Relaxed structures from a DFT study of these cases, among others:
- the reaction LaH* + F* + H2(g) → LaH2* + HF(g) at a top La atom (originally bonded to 9 F) on LaF3(0001)
- the reaction LaH2* + F* → La vacancy + LaH2F(g) at a top La atom (originally bonded to 9 F) on LaF3(0001)
- the reaction La* + 3 F* → La vacancy + LaF3(g) at a top La atom (originally bonded to 9 F) on LaF3(0001)
- the reaction La* + 3 F* + 2 H2(g) → La vacancy + LaH2F(g) + 2 HF(g) at a top La atom (originally bonded to 9 F) on LaF3(0001)
- the etch reaction LaF3(s) + 2 H2(g) → LaH2F(g) + 2 HF(g) of bulk LaF3 (P-3c1)
- the reaction LaH* + F* + SiH4(g) → LaH2* + SiH3F(g) at a top La atom (originally bonded to 9 F) on LaF3(0001)
- the reaction La* + 3 F* + 2 SiH4(g) → La vacancy + LaH2F(g) + 2 SiH3F(g) at a top La atom (originally bonded to 9 F) on LaF3(0001)
- a top La atom (originally bonded to 9 F) carrying 1 H (the surface has 1 F fewer) on LaF3(0001)

They can include metastable forms and reference structures, such as a clean host or a free molecule. Learned potentials proposed many of the starting structures, and made any amorphous part.

A slab (79 F, 2 H and 27 La atoms), relaxed in r2SCAN+rVV10 with the first 24 atoms held:
108
Lattice="12.3864 0 0 6.1932 10.727 0 0 0 30" pbc="T T F"
F 9.851 0.834 6.003
F 6.738 0.966 6.004
F 1.99 1.778 6.003
F 3.66 4.408 6.004
F 12.938 4.535 6
F 8.18 5.353 6.004
F 9.845 7.982 6
F 6.738 8.114 6.003
F 14.376 8.937 6
F 10.323 3.577 6.57
F 16.513 7.152 6.57
F 10.322 10.725 6.57
F 0 0 7.025
F 6.193 3.575 7.03
F 12.386 7.151 7.018
La 8.314 2.275 7.205
La 4.007 2.389 7.205
La 12.455 2.486 7.204
La 14.505 5.848 7.205
La 10.198 5.968 7.205
La 6.259 6.062 7.205
La 8.312 9.424 7.204
La 16.392 9.543 7.204
La 12.455 9.638 7.205
F 8.257 0 8.027
F 2.066 3.575 8.028
F 8.255 7.152 8.028
F 2.279 0.915 8.401
F 5.847 1.142 8.405
F 10.451 1.53 8.412
F 8.487 4.486 8.414
F 12.031 4.711 8.411
F 4.257 5.105 8.407
F 14.674 8.064 8.403
F 5.839 8.289 8.408
F 10.453 8.664 8.399
F 8.079 2.179 9.608
F 12.651 2.331 9.606
F 4.046 2.646 9.611
F 14.264 5.757 9.604
F 6.463 5.899 9.604
F 10.236 6.215 9.607
F 8.074 9.333 9.616
F 12.655 9.474 9.612
F 16.427 9.798 9.604
F 4.13 0 10.281
F 4.13 7.152 10.337
F 10.319 3.574 10.375
La 2.11 1.192 10.829
La 6.173 1.152 10.834
La 10.293 1.221 10.845
La 12.371 4.729 10.845
La 4.102 4.807 10.833
La 8.295 4.774 10.846
La 6.173 8.3 10.839
La 14.499 8.344 10.832
La 10.297 8.382 10.83
F 6.182 3.573 11.024
F 12.388 7.16 11.025
F 6.2 10.719 11.023
F 2.072 3.57 11.262
F 8.258 7.161 11.264
F 14.44 10.719 11.266
F 14.681 6.14 12.049
F 4.166 1.996 12.064
F 12.122 2.479 12.062
F 8.457 2.555 12.065
F 10.367 5.681 12.063
F 5.921 6.069 12.052
F 16.56 9.243 12.053
F 12.031 9.697 12.065
F 8.583 9.766 12.076
F 4.086 4.458 13.236
F 6.498 8.469 13.245
F 14.2 8.528 13.236
F 10.27 0.894 13.257
F 6.421 1.282 13.297
F 1.859 1.36 13.277
F 12.661 4.869 13.261
F 8.026 4.959 13.259
F 10.291 8.08 13.279
F 10.313 3.568 13.661
F 4.133 7.154 13.65
H 4.144 0.009 13.869
La 4.109 2.244 14.455
La 8.354 2.422 14.473
La 12.287 2.451 14.468
La 10.304 5.837 14.469
La 6.101 6.034 14.463
La 14.562 6.007 14.457
La 16.503 9.419 14.463
La 8.405 9.608 14.477
La 12.264 9.602 14.456
F 12.386 0.004 14.846
F 6.188 3.572 14.841
F 14.439 3.581 14.947
F 12.385 7.131 14.854
F 8.262 7.152 14.947
F 14.44 10.721 14.938
F 2.581 0.884 15.693
H 5.614 0.871 15.66
F 10.332 1.787 15.674
F 8.765 4.444 15.675
F 11.83 4.464 15.68
F 4.147 5.382 15.662
F 14.974 8.022 15.662
F 5.651 8.051 15.667
F 10.342 8.947 15.695

A slab (79 F, 2 H and 27 La atoms), relaxed in r2SCAN+rVV10 with the first 24 atoms held:
108
Lattice="12.3864 0 0 6.1932 10.727 0 0 0 30" pbc="T T F"
F 9.851 0.834 6.003
F 6.738 0.966 6.004
F 1.99 1.778 6.003
F 3.66 4.408 6.004
F 12.938 4.535 6
F 8.18 5.353 6.004
F 9.845 7.982 6
F 6.738 8.114 6.003
F 14.376 8.937 6
F 10.323 3.577 6.57
F 16.513 7.152 6.57
F 10.322 10.725 6.57
F 0 0 7.025
F 6.193 3.575 7.03
F 12.386 7.151 7.018
La 8.314 2.275 7.205
La 4.007 2.389 7.205
La 12.455 2.486 7.204
La 14.505 5.848 7.205
La 10.198 5.968 7.205
La 6.259 6.062 7.205
La 8.312 9.424 7.204
La 16.392 9.543 7.204
La 12.455 9.638 7.205
F 8.257 0.001 8.021
F 2.065 3.575 8.02
F 8.256 7.151 8.022
F 2.281 0.907 8.412
F 5.838 1.143 8.413
F 10.46 1.527 8.413
F 8.482 4.481 8.414
F 12.03 4.72 8.41
F 4.264 5.105 8.407
F 14.667 8.059 8.408
F 5.836 8.296 8.409
F 10.46 8.67 8.406
F 8.089 2.162 9.608
F 12.663 2.35 9.607
F 4.022 2.646 9.602
F 14.28 5.738 9.605
F 6.469 5.918 9.603
F 10.217 6.215 9.607
F 8.089 9.313 9.607
F 12.662 9.495 9.608
F 16.407 9.794 9.604
F 4.129 0.002 10.34
F 4.129 7.152 10.348
F 10.323 3.572 10.367
La 6.182 1.149 10.84
La 2.108 1.204 10.838
La 10.291 1.222 10.843
La 12.375 4.724 10.842
La 4.099 4.803 10.831
La 8.301 4.777 10.843
La 6.181 8.299 10.836
La 10.293 8.377 10.835
La 14.496 8.353 10.837
F 6.191 3.574 10.974
F 12.387 7.153 10.978
F 6.196 10.724 10.972
F 2.067 3.576 11.278
F 8.26 7.153 11.272
F 14.448 10.724 11.277
F 4.191 2.082 12.048
F 12.117 2.46 12.065
F 8.46 2.578 12.066
F 10.388 5.67 12.061
F 5.916 6.049 12.053
F 14.668 6.161 12.056
F 16.581 9.247 12.056
F 12.086 9.639 12.063
F 8.495 9.744 12.061
F 10.234 0.892 13.261
F 6.465 1.267 13.286
F 1.869 1.398 13.282
F 4.057 4.484 13.251
F 12.68 4.846 13.264
F 8.047 4.991 13.263
F 10.246 8.052 13.262
F 6.495 8.418 13.255
F 14.235 8.562 13.259
F 4.128 0.015 13.724
F 10.323 3.566 13.67
F 16.516 7.157 13.663
La 4.111 2.281 14.446
La 8.369 2.414 14.477
La 12.303 2.457 14.475
La 10.301 5.834 14.468
La 6.104 6.042 14.462
La 14.567 6.002 14.463
La 16.49 9.418 14.466
La 8.376 9.568 14.465
La 12.289 9.605 14.468
F 6.198 3.581 14.805
F 12.388 7.143 14.816
F 6.201 10.721 14.795
F 2.069 3.582 14.975
F 8.257 7.145 14.988
F 14.442 10.72 14.983
H 2.586 0.873 15.668
H 5.643 0.912 15.671
F 10.355 1.775 15.677
F 8.773 4.431 15.68
F 11.846 4.482 15.681
F 4.16 5.375 15.67
F 14.961 8.016 15.676
F 5.655 8.071 15.672
F 10.35 8.93 15.682

A slab (79 F, 2 H and 27 La atoms), relaxed in r2SCAN+rVV10 with the first 24 atoms held:
108
Lattice="12.3864 0 0 6.1932 10.727 0 0 0 30" pbc="T T F"
F 9.851 0.834 6.003
F 6.738 0.966 6.004
F 1.99 1.778 6.003
F 3.66 4.408 6.004
F 12.938 4.535 6
F 8.18 5.353 6.004
F 9.845 7.982 6
F 6.738 8.114 6.003
F 14.376 8.937 6
F 10.323 3.577 6.57
F 16.513 7.152 6.57
F 10.322 10.725 6.57
F 0 0 7.025
F 6.193 3.575 7.03
F 12.386 7.151 7.018
La 8.314 2.275 7.205
La 4.007 2.389 7.205
La 12.455 2.486 7.204
La 14.505 5.848 7.205
La 10.198 5.968 7.205
La 6.259 6.062 7.205
La 8.312 9.424 7.204
La 16.392 9.543 7.204
La 12.455 9.638 7.205
F 14.451 3.583 8
F 8.262 7.145 8.003
F 14.445 10.724 8.006
F 2.25 0.895 8.424
F 5.828 1.158 8.424
F 10.487 1.508 8.407
F 8.479 4.467 8.427
F 12.028 4.742 8.411
F 4.279 5.105 8.418
F 14.651 8.045 8.415
F 5.84 8.325 8.401
F 10.483 8.663 8.408
F 8.151 2.104 9.598
F 12.673 2.445 9.615
F 3.932 2.633 9.598
F 14.304 5.724 9.62
F 6.491 5.998 9.594
F 10.207 6.199 9.617
F 8.162 9.246 9.601
F 12.654 9.521 9.622
F 16.336 9.757 9.604
F 4.115 0.022 10.413
F 10.321 3.553 10.444
F 4.15 7.151 10.407
F 6.187 3.568 10.707
F 6.2 10.721 10.674
La 6.198 1.152 10.838
La 10.291 1.186 10.822
La 12.374 4.728 10.84
La 4.095 4.786 10.834
La 8.286 4.79 10.844
La 6.219 8.304 10.813
La 10.29 8.385 10.833
La 14.505 8.359 10.844
La 2.085 1.251 10.869
F 12.392 7.158 10.926
F 14.445 3.613 11.307
F 8.291 7.142 11.257
F 14.433 10.709 11.255
F 4.274 2.186 12.046
F 5.956 5.878 12.047
F 12.178 2.286 12.089
F 8.312 2.638 12.054
F 10.443 5.665 12.082
F 14.66 6.225 12.086
F 16.706 9.312 12.076
F 12.059 9.595 12.093
F 8.359 9.812 12.071
F 9.889 0.86 13.165
F 6.7 8.124 13.165
F 6.47 1.186 13.302
H 2.03 1.7 13.253
F 3.987 4.538 13.293
F 12.738 4.78 13.277
F 8.141 5.025 13.306
F 10.137 8.044 13.282
F 14.282 8.668 13.29
F 4.005 0.018 13.711
F 10.384 3.47 13.677
F 4.192 7.242 13.694
F 6.209 10.715 14.135
La 4.059 2.303 14.432
La 8.39 2.373 14.445
La 6.148 6.068 14.446
La 12.473 2.438 14.487
La 10.331 5.762 14.471
La 14.62 6.058 14.474
La 8.292 9.441 14.465
La 16.433 9.551 14.494
La 12.224 9.651 14.484
F 6.216 3.588 14.695
F 12.39 7.166 14.749
F 8.148 0.018 15.137
F 2.139 3.676 15.105
F 8.309 7.045 15.132
H 2.135 0.991 15.471
F 10.518 1.412 15.541
F 5.891 8.37 15.546
F 5.493 0.933 15.715
F 8.865 4.287 15.713
F 11.864 4.451 15.701
F 4.247 5.498 15.707
F 15.013 8.036 15.715
F 10.307 8.991 15.711

A molecule (1 F, 2 H and 1 La atoms), relaxed in r2SCAN+rVV10:
4
pbc="F F F"
La 0.231 -0.452 -0.043
H 1.06 0.874 -1.457
H -1.837 -0.712 -0.363
F 0.546 0.29 1.863
